Relaxed structures from a DFT study of interstitial F at the C core of the basal 90° Shockley partial in SiC (P63mc)

They can include metastable forms and reference structures, such as a clean host or a free molecule. Learned potentials proposed many of the starting structures, and made any amorphous part.

The defect in the dipole's cell (C448FSi448, charge +3), relaxed in r2SCAN:
897
Lattice="19.5304 -20.1947 -1.4829 17.7455 20.1947 1.5496 0 0 12.3107" pbc="T T T"
Si 6.938 -4.873 -0.053
C 7.018 -3.001 -0.123
Si 5.344 -2.259 -0.106
C 19.092 -17.969 -0.021
Si 20.892 -17.34 -0.02
C 15.685 -15.424 -0.005
C 20.977 -15.449 0.002
Si 17.462 -14.797 0.001
Si 22.77 -14.821 0.009
C 17.498 -12.907 0.019
C 22.811 -12.918 0.031
Si 15.737 -12.274 0.018
Si 21.039 -12.283 0.028
C 10.43 -10.416 0.021
C 15.737 -10.398 0.033
C 21.052 -10.389 0.043
Si 13.966 -9.781 0.031
Si 19.273 -9.759 0.042
C 8.651 -7.953 -0.002
C 13.946 -7.904 0.045
Si 10.428 -7.368 0.028
C 10.428 -5.519 0.044
C 31.81 -5.317 0.031
Si 28.181 -4.599 0.039
C 33.726 -2.811 0.001
C 28.173 -2.62 0.01
Si 31.96 -2.159 -0.012
Si 26.387 -12.312 0.052
C 26.398 -10.396 0.056
Si 24.618 -9.749 0.052
C 19.253 -7.863 0.057
C 24.616 -7.831 0.064
C 29.973 -7.829 0.053
Si 15.702 -7.262 0.055
Si 21.024 -7.232 0.063
Si 26.399 -7.187 0.066
C 15.652 -5.378 0.076
C 20.973 -5.338 0.081
C 26.385 -5.262 0.077
Si 12.167 -4.849 0.067
Si 17.4 -4.73 0.082
Si 22.74 -4.697 0.088
C 12.143 -2.971 0.104
C 17.289 -2.836 0.103
C 22.629 -2.8 0.113
Si 10.399 -2.496 0.116
Si 15.495 -2.224 0.11
Si 20.798 -2.19 0.107
Si 26.251 -2.105 0.119
C 15.266 -0.338 0.137
C 20.589 -0.304 0.124
Si 18.776 0.324 0.116
Si 13.442 0.274 0.173
Si 24.057 0.387 0.168
C 10.008 -0.647 0.31
C 25.927 -0.221 0.273
C 8.575 -0.793 0.55
C 29.619 -0.206 1.339
Si 7.944 -2.464 1.377
C 2.931 -0.313 1.425
Si 4.753 0.31 1.38
Si 18.24 -17.329 1.52
C 23.649 -15.463 1.547
C 18.322 -15.44 1.538
Si 14.834 -14.771 1.536
Si 20.106 -14.808 1.544
Si 7.77 -7.353 1.532
C 7.788 -5.492 1.508
C 4.446 -2.86 1.45
C 30.994 -2.764 1.539
Si 2.712 -2.21 1.456
Si 34.662 -2.188 1.535
Si 29.208 -2.078 1.512
C 34.857 -0.291 1.506
Si 36.672 0.336 1.514
Si 31.419 0.393 1.451
C 4.925 2.191 1.45
C 31.581 2.276 1.513
Si 6.753 2.785 1.469
Si 33.361 2.889 1.525
Si 28.162 3.038 1.542
C 6.814 4.684 1.507
C 28.179 4.874 1.546
Si 29.949 5.46 1.547
Si 10.43 10.433 1.546
C 15.8 12.31 1.532
C 21.1 12.285 1.533
Si 17.584 12.931 1.529
Si 22.871 12.885 1.532
Si 12.242 12.969 1.531
C 17.643 14.827 1.509
C 22.909 14.764 1.508
Si 14.097 15.481 1.508
Si 19.434 15.453 1.503
C 19.553 17.352 1.476
Si 17.806 17.995 1.479
C 14.856 -12.894 1.554
C 20.149 -12.911 1.563
C 25.484 -12.936 1.585
Si 13.093 -12.269 1.554
Si 18.382 -12.28 1.562
Si 23.708 -12.289 1.575
C 13.09 -10.407 1.567
C 18.389 -10.393 1.577
C 23.723 -10.386 1.588
Si 11.316 -9.808 1.563
Si 16.615 -9.765 1.576
Si 21.941 -9.753 1.586
Si 27.291 -9.75 1.598
C 11.306 -7.949 1.571
C 16.592 -7.876 1.592
C 21.929 -7.849 1.6
C 27.296 -7.821 1.602
Si 13.061 -7.307 1.588
Si 18.355 -7.243 1.599
Si 23.707 -7.213 1.605
Si 29.08 -7.182 1.592
C 13.03 -5.435 1.613
C 18.301 -5.355 1.618
C 23.669 -5.31 1.621
C 29.093 -5.244 1.58
Si 9.564 -4.945 1.59
Si 14.763 -4.759 1.62
Si 20.058 -4.715 1.624
Si 25.447 -4.656 1.624
Si 30.924 -4.671 1.568
C 9.606 -3.118 1.639
C 14.666 -2.865 1.649
C 19.944 -2.82 1.644
Si 18.133 -2.203 1.644
C 10.483 2.062 1.648
C 15.94 2.199 1.64
C 21.256 2.23 1.634
C 26.432 2.395 1.633
Si 12.295 2.763 1.641
Si 17.702 2.838 1.63
Si 22.985 2.885 1.635
C 12.23 4.664 1.603
C 17.615 4.725 1.605
C 22.924 4.763 1.603
Si 8.624 5.288 1.565
Si 14.018 5.327 1.6
Si 19.378 5.367 1.601
Si 24.662 5.438 1.591
C 8.634 7.218 1.558
C 13.99 7.235 1.577
C 19.34 7.259 1.579
C 24.645 7.302 1.574
C 29.954 7.322 1.562
Si 12.203 7.861 1.57
Si 17.557 7.88 1.576
Si 22.868 7.898 1.575
Si 28.181 7.926 1.563
C 12.206 9.775 1.552
C 17.551 9.771 1.556
C 22.857 9.768 1.559
Si 15.776 10.406 1.551
Si 21.088 10.398 1.554
Si 26.398 10.38 1.561
C 25.362 -2.747 1.652
Si 12.886 -2.277 1.665
Si 23.496 -2.167 1.653
C 12.574 -0.391 1.734
C 17.93 -0.317 1.657
C 23.25 -0.281 1.693
Si 16.113 0.308 1.669
Si 21.426 0.343 1.661
F 8.163 0.355 1.782
Si 10.716 0.161 1.863
Si 26.632 0.559 1.87
Si 28.822 0.563 2.819
C 5.539 -0.33 2.95
Si 6.943 -4.842 3.029
C 7.032 -2.938 2.96
Si 5.331 -2.245 2.986
C 32.204 -0.266 3.009
Si 2.059 0.327 2.973
Si 34.026 0.354 3.044
C 2.228 2.216 2.999
Si 4.038 2.839 3.002
C 14.973 14.842 3.05
C 20.292 14.814 3.046
Si 22.073 15.427 3.039
Si 16.777 15.465 3.045
C 16.888 17.365 3.022
C 19.092 -17.969 3.057
Si 20.889 -17.34 3.06
C 15.684 -15.424 3.073
C 20.977 -15.448 3.08
Si 17.462 -14.798 3.079
Si 22.768 -14.817 3.091
C 17.498 -12.908 3.097
C 22.811 -12.915 3.11
Si 15.737 -12.274 3.096
Si 21.039 -12.282 3.106
Si 26.384 -12.309 3.133
C 10.429 -10.415 3.099
C 15.737 -10.398 3.111
C 21.051 -10.388 3.121
C 26.397 -10.393 3.134
Si 13.966 -9.78 3.11
Si 19.273 -9.758 3.12
Si 24.617 -9.747 3.131
C 8.65 -7.951 3.077
C 13.946 -7.904 3.125
C 19.253 -7.862 3.135
C 24.616 -7.83 3.142
C 29.973 -7.829 3.132
Si 10.426 -7.365 3.111
Si 15.702 -7.261 3.133
Si 21.024 -7.231 3.141
Si 26.398 -7.186 3.143
C 10.42 -5.517 3.134
C 31.81 -5.318 3.11
Si 28.178 -4.595 3.114
C 33.726 -2.81 3.08
C 28.166 -2.611 3.082
Si 31.958 -2.162 3.068
Si 7.233 0.4 3.136
C 7.591 2.23 3.1
C 34.194 2.24 3.063
C 29.011 2.397 3.051
Si 30.77 2.955 3.055
C 9.519 4.628 3.125
C 14.933 4.706 3.144
C 20.278 4.738 3.144
C 25.547 4.835 3.133
C 30.811 4.819 3.08
Si 5.92 5.349 3.051
Si 11.316 5.296 3.134
Si 16.708 5.353 3.139
Si 22.028 5.387 3.139
Si 27.3 5.475 3.095
C 11.308 7.218 3.111
C 16.67 7.251 3.117
C 21.997 7.27 3.117
C 27.296 7.328 3.101
Si 9.529 7.865 3.098
Si 14.883 7.87 3.113
Si 20.218 7.886 3.115
Si 25.519 7.917 3.11
C 9.536 9.787 3.086
C 14.882 9.771 3.093
C 20.208 9.77 3.096
C 25.512 9.775 3.102
Si 13.105 10.413 3.088
Si 18.438 10.405 3.091
Si 23.737 10.389 3.095
C 13.126 12.328 3.072
C 18.459 12.302 3.071
C 23.741 12.263 3.076
Si 14.92 12.942 3.068
Si 20.235 12.921 3.068
C 15.652 -5.378 3.155
C 20.974 -5.337 3.159
C 26.384 -5.259 3.154
Si 12.147 -4.827 3.153
Si 17.399 -4.729 3.16
Si 22.741 -4.696 3.165
C 12.09 -2.938 3.196
C 17.286 -2.836 3.181
C 22.633 -2.797 3.19
Si 10.325 -2.421 3.222
Si 15.491 -2.222 3.19
Si 20.801 -2.189 3.184
Si 26.231 -2.098 3.196
C 15.255 -0.337 3.213
C 20.597 -0.303 3.2
Si 18.778 0.324 3.192
Si 24.039 0.378 3.25
C 13.239 2.164 3.189
C 18.611 2.215 3.172
C 23.871 2.263 3.18
Si 9.523 2.701 3.165
Si 15.018 2.816 3.174
Si 20.358 2.855 3.169
Si 25.564 2.984 3.161
C 25.844 -0.229 3.345
Si 13.425 0.274 3.257
C 9.879 -0.584 3.498
C 8.286 -0.55 4.221
C 29.532 -0.197 4.416
C 4.437 -2.869 4.528
Si 7.889 -2.383 4.519
Si 2.704 -2.213 4.538
C 2.888 -0.313 4.521
Si 4.679 0.318 4.512
Si 31.402 0.405 4.533
C 17.994 19.893 4.533
Si 18.239 -17.329 4.598
C 23.643 -15.456 4.632
C 18.322 -15.441 4.616
Si 14.834 -14.772 4.614
Si 20.105 -14.807 4.622
C 14.855 -12.895 4.632
C 20.148 -12.911 4.641
Si 13.093 -12.269 4.631
Si 18.382 -12.28 4.639
C 13.089 -10.407 4.644
Si 11.316 -9.808 4.641
C 11.307 -7.949 4.649
Si 7.767 -7.347 4.607
C 7.78 -5.485 4.585
Si 30.921 -4.668 4.645
C 30.985 -2.755 4.616
Si 34.664 -2.188 4.612
Si 29.189 -2.082 4.592
C 34.865 -0.292 4.582
Si 36.673 0.336 4.592
C 4.901 2.208 4.551
C 31.574 2.28 4.591
Si 6.722 2.864 4.609
Si 33.36 2.889 4.603
Si 28.172 3.027 4.605
C 6.795 4.735 4.615
C 28.178 4.865 4.624
Si 29.949 5.457 4.622
C 8.634 7.226 4.638
C 29.953 7.32 4.64
Si 12.203 7.862 4.648
Si 28.181 7.926 4.641
C 12.206 9.776 4.63
C 17.551 9.772 4.633
C 22.857 9.77 4.636
Si 10.43 10.433 4.624
Si 15.776 10.406 4.628
Si 21.089 10.401 4.631
Si 26.398 10.382 4.639
C 15.8 12.31 4.61
C 21.103 12.29 4.61
Si 17.584 12.932 4.606
Si 22.874 12.893 4.609
Si 12.242 12.969 4.609
C 17.644 14.827 4.586
C 22.915 14.777 4.585
Si 14.098 15.481 4.586
Si 19.434 15.454 4.58
C 19.553 17.355 4.552
Si 17.805 17.996 4.555
C 25.479 -12.923 4.672
Si 23.704 -12.284 4.657
C 18.389 -10.393 4.655
C 23.721 -10.382 4.666
Si 16.616 -9.764 4.654
Si 21.94 -9.751 4.664
Si 27.291 -9.749 4.676
C 16.592 -7.876 4.669
C 21.929 -7.848 4.678
C 27.296 -7.82 4.679
Si 13.06 -7.302 4.664
Si 18.356 -7.243 4.676
Si 23.707 -7.212 4.683
Si 29.08 -7.182 4.669
C 13.026 -5.428 4.687
C 18.301 -5.355 4.695
C 23.669 -5.31 4.699
C 29.092 -5.242 4.656
Si 9.546 -4.921 4.67
Si 14.76 -4.755 4.697
Si 20.059 -4.715 4.701
Si 25.447 -4.656 4.703
C 9.555 -3.087 4.731
C 14.659 -2.862 4.726
C 19.944 -2.82 4.72
C 25.363 -2.748 4.736
Si 12.875 -2.265 4.744
Si 18.133 -2.203 4.72
Si 23.494 -2.165 4.735
C 17.93 -0.317 4.731
Si 16.11 0.308 4.743
Si 21.425 0.342 4.746
C 10.497 2.081 4.728
C 15.94 2.2 4.716
C 21.255 2.23 4.713
C 26.439 2.384 4.704
Si 12.3 2.767 4.719
Si 17.702 2.838 4.707
Si 22.984 2.886 4.711
C 12.233 4.668 4.68
C 17.616 4.725 4.682
C 22.923 4.764 4.681
Si 8.62 5.301 4.651
Si 14.019 5.329 4.677
Si 19.378 5.368 4.678
Si 24.661 5.439 4.669
C 13.99 7.237 4.655
C 19.34 7.259 4.656
C 24.644 7.303 4.652
Si 17.557 7.88 4.653
Si 22.867 7.899 4.653
C 12.571 -0.382 4.82
C 23.241 -0.279 4.781
Si 10.695 0.179 4.946
Si 26.556 0.558 4.883
Si 7.468 0.23 5.881
C 5.598 -0.35 5.982
Si 28.9 0.567 5.964
C 19.087 -17.969 6.138
Si 20.885 -17.339 6.142
Si 6.933 -4.853 6.113
C 7.006 -2.976 6.059
Si 5.325 -2.252 6.061
Si 31.961 -2.159 6.143
C 32.215 -0.264 6.074
Si 2.041 0.328 6.066
Si 34.028 0.352 6.114
C 7.663 2.126 6.084
C 2.218 2.219 6.084
C 34.195 2.239 6.139
C 28.997 2.393 6.137
Si 4.024 2.846 6.091
Si 30.773 2.955 6.139
Si 5.911 5.369 6.145
C 13.126 12.327 6.15
C 18.458 12.302 6.148
Si 14.92 12.942 6.146
Si 20.234 12.92 6.146
C 14.974 14.842 6.127
C 20.289 14.812 6.123
Si 22.07 15.425 6.119
Si 16.777 15.464 6.122
C 16.889 17.365 6.099
C 15.685 -15.424 6.15
C 20.973 -15.447 6.161
Si 17.461 -14.797 6.157
Si 22.764 -14.816 6.171
C 17.497 -12.907 6.175
C 22.808 -12.914 6.19
Si 15.737 -12.274 6.174
Si 21.037 -12.281 6.185
Si 26.386 -12.305 6.213
C 10.429 -10.416 6.176
C 15.737 -10.397 6.188
C 21.051 -10.388 6.199
C 26.399 -10.391 6.214
Si 13.966 -9.78 6.186
Si 19.272 -9.758 6.197
Si 24.617 -9.747 6.209
C 8.65 -7.949 6.151
C 13.946 -7.903 6.2
C 19.253 -7.863 6.213
C 24.616 -7.83 6.22
C 29.973 -7.828 6.209
Si 10.424 -7.359 6.184
Si 15.702 -7.26 6.21
Si 21.024 -7.231 6.219
Si 26.399 -7.186 6.222
C 10.417 -5.51 6.204
C 15.652 -5.377 6.23
C 20.973 -5.338 6.236
C 26.385 -5.261 6.232
C 31.81 -5.317 6.186
Si 12.146 -4.824 6.228
Si 17.399 -4.729 6.237
Si 22.74 -4.697 6.243
Si 28.181 -4.598 6.195
C 33.727 -2.811 6.156
C 28.173 -2.62 6.165
C 18.61 2.215 6.249
Si 9.539 2.699 6.226
Si 20.357 2.856 6.246
C 9.522 4.629 6.202
C 14.936 4.708 6.221
C 20.278 4.739 6.221
C 25.55 4.833 6.207
C 30.807 4.817 6.159
Si 11.319 5.297 6.211
Si 16.709 5.354 6.216
Si 22.028 5.388 6.216
Si 27.301 5.475 6.171
C 11.309 7.219 6.189
C 16.671 7.251 6.195
C 21.997 7.27 6.195
C 27.295 7.328 6.178
Si 9.53 7.867 6.177
Si 14.884 7.871 6.19
Si 20.218 7.887 6.192
Si 25.519 7.918 6.187
C 9.536 9.789 6.164
C 14.882 9.772 6.171
C 20.208 9.77 6.173
C 25.511 9.775 6.179
Si 13.105 10.413 6.166
Si 18.437 10.405 6.168
Si 23.737 10.39 6.172
C 23.741 12.264 6.153
C 12.09 -2.938 6.272
C 17.287 -2.835 6.257
C 22.63 -2.799 6.268
Si 10.328 -2.412 6.297
Si 15.491 -2.221 6.265
Si 20.799 -2.19 6.262
Si 26.251 -2.105 6.275
C 15.262 -0.336 6.29
C 20.59 -0.304 6.278
Si 13.432 0.276 6.332
Si 18.776 0.324 6.269
Si 24.057 0.387 6.323
C 13.246 2.167 6.266
C 23.875 2.265 6.255
Si 15.021 2.817 6.251
Si 25.571 2.981 6.25
C 25.927 -0.221 6.428
C 9.9 -0.577 6.588
C 8.321 -0.564 7.248
C 29.618 -0.206 7.495
Si 4.738 0.303 7.549
C 4.43 -2.874 7.606
Si 7.894 -2.398 7.583
Si 2.705 -2.213 7.615
C 2.916 -0.315 7.586
Si 31.419 0.393 7.606
C 4.921 2.193 7.611
Si 6.761 2.787 7.625
C 19.548 17.351 7.632
Si 17.801 17.995 7.636
C 17.982 19.893 7.62
Si 18.237 -17.328 7.678
C 23.648 -15.465 7.704
C 18.32 -15.44 7.694
Si 14.834 -14.771 7.691
Si 20.103 -14.807 7.701
C 14.856 -12.894 7.709
C 20.147 -12.91 7.719
C 25.484 -12.939 7.743
Si 13.093 -12.269 7.709
Si 18.381 -12.28 7.717
Si 23.708 -12.29 7.733
C 13.089 -10.407 7.721
C 18.389 -10.393 7.732
C 23.724 -10.386 7.744
Si 11.316 -9.807 7.716
Si 16.616 -9.765 7.731
Si 21.941 -9.753 7.741
C 11.307 -7.948 7.722
C 16.593 -7.876 7.746
Si 7.768 -7.354 7.685
Si 13.06 -7.303 7.739
Si 29.081 -7.182 7.748
C 7.783 -5.498 7.663
C 29.093 -5.243 7.735
Si 9.547 -4.925 7.743
Si 30.924 -4.671 7.723
C 30.994 -2.764 7.695
Si 34.66 -2.189 7.692
Si 29.208 -2.078 7.668
C 34.854 -0.291 7.664
Si 36.666 0.336 7.676
C 31.581 2.276 7.668
Si 33.361 2.888 7.68
Si 28.162 3.038 7.697
C 6.809 4.69 7.669
C 28.179 4.873 7.701
Si 8.622 5.293 7.724
Si 24.662 5.437 7.746
Si 29.949 5.46 7.702
C 8.632 7.222 7.715
C 13.992 7.238 7.732
C 19.34 7.259 7.734
C 24.644 7.302 7.729
C 29.954 7.321 7.717
Si 12.204 7.862 7.725
Si 17.558 7.88 7.73
Si 22.867 7.899 7.73
Si 28.18 7.926 7.718
C 12.206 9.776 7.707
C 17.551 9.772 7.711
C 22.857 9.769 7.713
Si 10.43 10.434 7.702
Si 15.776 10.406 7.706
Si 21.088 10.399 7.709
Si 26.398 10.383 7.715
C 15.799 12.31 7.687
C 21.1 12.286 7.688
Si 17.584 12.931 7.684
Si 22.871 12.888 7.688
Si 12.242 12.969 7.686
C 17.642 14.826 7.664
C 22.908 14.767 7.664
Si 14.098 15.481 7.663
Si 19.432 15.452 7.659
Si 27.292 -9.749 7.754
C 21.929 -7.849 7.755
C 27.297 -7.82 7.758
Si 18.356 -7.243 7.753
Si 23.707 -7.213 7.761
C 13.028 -5.429 7.761
C 18.302 -5.355 7.772
C 23.669 -5.31 7.777
Si 14.762 -4.756 7.772
Si 20.059 -4.715 7.778
Si 25.447 -4.656 7.779
C 9.562 -3.093 7.804
C 14.664 -2.863 7.8
C 19.945 -2.82 7.798
C 25.362 -2.747 7.808
Si 12.882 -2.266 7.816
Si 18.136 -2.203 7.796
Si 23.496 -2.167 7.808
C 17.934 -0.317 7.809
C 23.25 -0.281 7.848
Si 16.119 0.309 7.818
Si 21.426 0.343 7.816
C 10.511 2.082 7.8
C 15.944 2.201 7.793
C 21.256 2.23 7.789
C 26.432 2.395 7.788
Si 12.308 2.769 7.794
Si 17.704 2.839 7.784
Si 22.985 2.885 7.79
C 12.237 4.67 7.757
C 17.617 4.726 7.76
C 22.924 4.763 7.758
Si 14.021 5.331 7.754
Si 19.378 5.368 7.756
C 12.589 -0.382 7.897
Si 10.721 0.181 8.02
Si 26.631 0.559 8.025
Si 7.487 0.212 8.857
C 5.618 -0.36 9.046
Si 28.822 0.563 8.974
C 7.007 -2.993 9.124
Si 5.331 -2.258 9.129
Si 2.063 0.325 9.134
C 7.679 2.106 9.135
C 19.092 -17.969 9.213
Si 20.891 -17.34 9.215
C 15.683 -15.424 9.228
C 20.976 -15.448 9.236
Si 17.46 -14.797 9.235
Si 22.769 -14.82 9.244
C 8.652 -7.955 9.229
Si 6.933 -4.865 9.185
C 33.725 -2.81 9.236
C 28.166 -2.611 9.237
Si 31.958 -2.162 9.224
C 32.203 -0.266 9.165
Si 34.024 0.353 9.202
C 2.228 2.216 9.156
C 34.192 2.24 9.22
C 29.011 2.397 9.206
Si 4.041 2.834 9.154
Si 30.769 2.955 9.211
C 30.811 4.819 9.235
Si 5.922 5.343 9.207
Si 27.3 5.475 9.25
C 9.537 9.787 9.242
C 14.882 9.772 9.248
Si 13.105 10.413 9.244
Si 18.437 10.404 9.246
Si 23.737 10.387 9.25
C 13.126 12.328 9.228
C 18.457 12.3 9.226
C 23.74 12.26 9.23
Si 14.92 12.942 9.223
Si 20.233 12.918 9.223
C 14.972 14.842 9.205
C 20.287 14.809 9.201
Si 22.067 15.421 9.195
Si 16.776 15.464 9.201
C 16.886 17.365 9.179
C 17.497 -12.907 9.253
C 22.81 -12.918 9.266
Si 15.737 -12.274 9.251
Si 21.038 -12.283 9.262
Si 26.387 -12.313 9.287
C 10.43 -10.417 9.253
C 15.738 -10.398 9.266
C 21.051 -10.389 9.276
C 26.399 -10.396 9.289
Si 13.967 -9.781 9.263
Si 19.273 -9.759 9.275
Si 24.618 -9.749 9.286
C 13.947 -7.906 9.275
C 19.253 -7.863 9.29
C 24.616 -7.831 9.297
C 29.973 -7.829 9.287
Si 10.426 -7.365 9.26
Si 15.702 -7.262 9.286
Si 21.024 -7.231 9.296
Si 26.399 -7.186 9.299
C 10.422 -5.517 9.277
C 15.655 -5.379 9.306
C 20.974 -5.338 9.314
C 26.384 -5.259 9.31
C 31.81 -5.318 9.266
Si 12.151 -4.831 9.302
Si 17.401 -4.73 9.313
Si 22.741 -4.696 9.321
Si 28.178 -4.595 9.27
C 12.102 -2.945 9.344
C 17.292 -2.837 9.333
C 22.633 -2.797 9.345
Si 15.5 -2.222 9.338
Si 20.801 -2.19 9.339
Si 18.779 0.324 9.347
C 13.253 2.167 9.342
C 18.611 2.215 9.328
C 23.87 2.263 9.335
Si 9.548 2.692 9.292
Si 15.026 2.819 9.328
Si 20.358 2.854 9.325
Si 25.564 2.984 9.316
C 9.526 4.624 9.277
C 14.938 4.709 9.298
C 20.278 4.738 9.299
C 25.547 4.835 9.289
Si 11.321 5.296 9.287
Si 16.71 5.354 9.294
Si 22.028 5.387 9.294
C 11.309 7.218 9.266
C 16.672 7.252 9.272
C 21.997 7.269 9.272
C 27.295 7.328 9.256
Si 9.53 7.864 9.254
Si 14.885 7.872 9.268
Si 20.218 7.886 9.27
Si 25.519 7.917 9.264
C 20.207 9.769 9.251
C 25.512 9.774 9.255
Si 10.342 -2.422 9.362
Si 26.231 -2.098 9.352
C 15.276 -0.336 9.364
C 20.598 -0.303 9.355
Si 13.457 0.276 9.4
Si 24.038 0.378 9.405
C 25.844 -0.229 9.5
C 9.912 -0.586 9.649
C 8.345 -0.584 10.225
Si 7.905 -2.419 10.629
C 29.531 -0.197 10.571
Si 4.755 0.295 10.614
C 7.785 -5.505 10.737
C 4.439 -2.874 10.683
Si 2.711 -2.214 10.691
Si 29.189 -2.082 10.748
C 2.93 -0.317 10.663
C 34.866 -0.292 10.739
Si 36.675 0.336 10.749
Si 31.401 0.405 10.689
C 4.931 2.185 10.682
C 31.573 2.28 10.747
Si 6.769 2.781 10.681
C 6.815 4.681 10.74
C 17.642 14.826 10.742
C 22.907 14.761 10.741
Si 14.097 15.481 10.742
Si 19.432 15.452 10.736
C 19.549 17.351 10.71
Si 17.804 17.995 10.713
C 17.995 19.893 10.693
Si 18.24 -17.328 10.753
C 23.651 -15.467 10.779
C 18.322 -15.44 10.771
Si 14.833 -14.772 10.77
Si 20.106 -14.808 10.777
C 14.855 -12.895 10.787
C 20.148 -12.911 10.796
C 25.485 -12.942 10.818
Si 13.093 -12.269 10.786
Si 18.382 -12.28 10.795
Si 23.709 -12.292 10.808
C 13.09 -10.407 10.799
C 18.389 -10.393 10.81
C 23.724 -10.388 10.821
Si 11.316 -9.809 10.794
Si 16.615 -9.765 10.809
Si 21.942 -9.754 10.819
Si 27.291 -9.751 10.831
C 11.308 -7.951 10.8
C 16.592 -7.876 10.824
C 21.93 -7.849 10.833
C 27.296 -7.821 10.835
Si 7.77 -7.36 10.761
Si 13.063 -7.308 10.815
Si 18.355 -7.244 10.831
Si 23.707 -7.213 10.838
Si 29.08 -7.182 10.824
C 13.034 -5.438 10.834
C 29.092 -5.242 10.811
Si 9.552 -4.938 10.814
Si 14.767 -4.76 10.848
Si 30.921 -4.668 10.801
C 30.985 -2.756 10.772
Si 34.664 -2.188 10.769
Si 33.359 2.889 10.759
Si 28.172 3.027 10.76
C 12.238 4.67 10.834
C 17.616 4.725 10.838
C 22.923 4.763 10.837
C 28.178 4.865 10.779
Si 8.626 5.288 10.798
Si 14.022 5.331 10.832
Si 19.378 5.367 10.834
Si 24.661 5.439 10.825
Si 29.949 5.457 10.777
C 8.634 7.218 10.792
C 13.992 7.238 10.81
C 19.34 7.258 10.812
C 24.644 7.303 10.807
C 29.954 7.319 10.795
Si 12.204 7.861 10.803
Si 17.557 7.88 10.808
Si 22.867 7.898 10.808
Si 28.181 7.926 10.796
C 12.207 9.776 10.785
C 17.55 9.771 10.789
C 22.857 9.768 10.791
Si 10.431 10.433 10.78
Si 15.776 10.406 10.784
Si 21.087 10.398 10.786
Si 26.399 10.379 10.793
C 15.799 12.31 10.765
C 21.099 12.284 10.766
Si 17.584 12.931 10.762
Si 22.87 12.884 10.765
Si 12.242 12.968 10.765
C 18.301 -5.355 10.85
C 23.669 -5.31 10.855
Si 20.059 -4.715 10.856
Si 25.447 -4.656 10.859
C 9.577 -3.108 10.871
C 14.677 -2.866 10.874
C 19.945 -2.82 10.876
C 25.362 -2.748 10.892
Si 12.902 -2.274 10.883
Si 18.135 -2.204 10.875
Si 23.494 -2.165 10.891
C 17.934 -0.317 10.888
C 23.24 -0.279 10.937
Si 16.117 0.308 10.899
Si 21.424 0.342 10.902
C 10.521 2.075 10.872
C 15.941 2.2 10.873
C 21.255 2.23 10.869
C 26.438 2.384 10.859
Si 12.313 2.772 10.869
Si 17.703 2.838 10.864
Si 22.984 2.886 10.867
C 12.622 -0.388 10.956
Si 10.789 0.178 11.049
Si 26.555 0.558 11.039
Si 7.489 0.222 11.802
C 5.65 -0.363 12.128
Si 28.9 0.568 12.12
C 32.215 -0.264 12.229
Si 2.065 0.326 12.207
C 7.684 2.097 12.209
C 2.232 2.216 12.231
Si 4.044 2.834 12.225
Si 34.028 0.353 12.269
C 34.195 2.24 12.295
C 28.997 2.393 12.292
Si 30.772 2.955 12.295
C 30.807 4.817 12.314
Si 5.924 5.34 12.279
Si 27.301 5.475 12.327
C 11.309 7.216 12.344
C 27.296 7.328 12.333
Si 9.53 7.863 12.331
Si 14.884 7.871 12.346
Si 20.218 7.886 12.348
Si 25.52 7.917 12.342
C 9.537 9.786 12.319
C 14.882 9.771 12.327
C 20.207 9.768 12.329
C 25.512 9.774 12.334
Si 13.105 10.413 12.321
Si 18.437 10.404 12.324
Si 23.737 10.386 12.328
C 13.126 12.327 12.305
C 18.457 12.301 12.304
C 23.74 12.259 12.308
Si 14.92 12.942 12.301
Si 20.233 12.918 12.301
C 14.973 14.841 12.283
C 20.289 14.81 12.279
Si 22.069 15.42 12.271
Si 16.777 15.464 12.278
C 16.889 17.364 12.256
C 13.243 2.164 12.424
C 18.61 2.215 12.406
C 23.875 2.265 12.411
Si 9.548 2.688 12.363
Si 15.021 2.816 12.408
Si 20.357 2.855 12.402
Si 25.571 2.981 12.406
C 9.526 4.62 12.353
C 14.935 4.707 12.377
C 20.277 4.738 12.377
C 25.55 4.833 12.363
Si 11.32 5.294 12.364
Si 16.709 5.353 12.372
Si 22.028 5.387 12.372
C 16.671 7.251 12.35
C 21.997 7.269 12.35
C 17.996 19.893 13.77
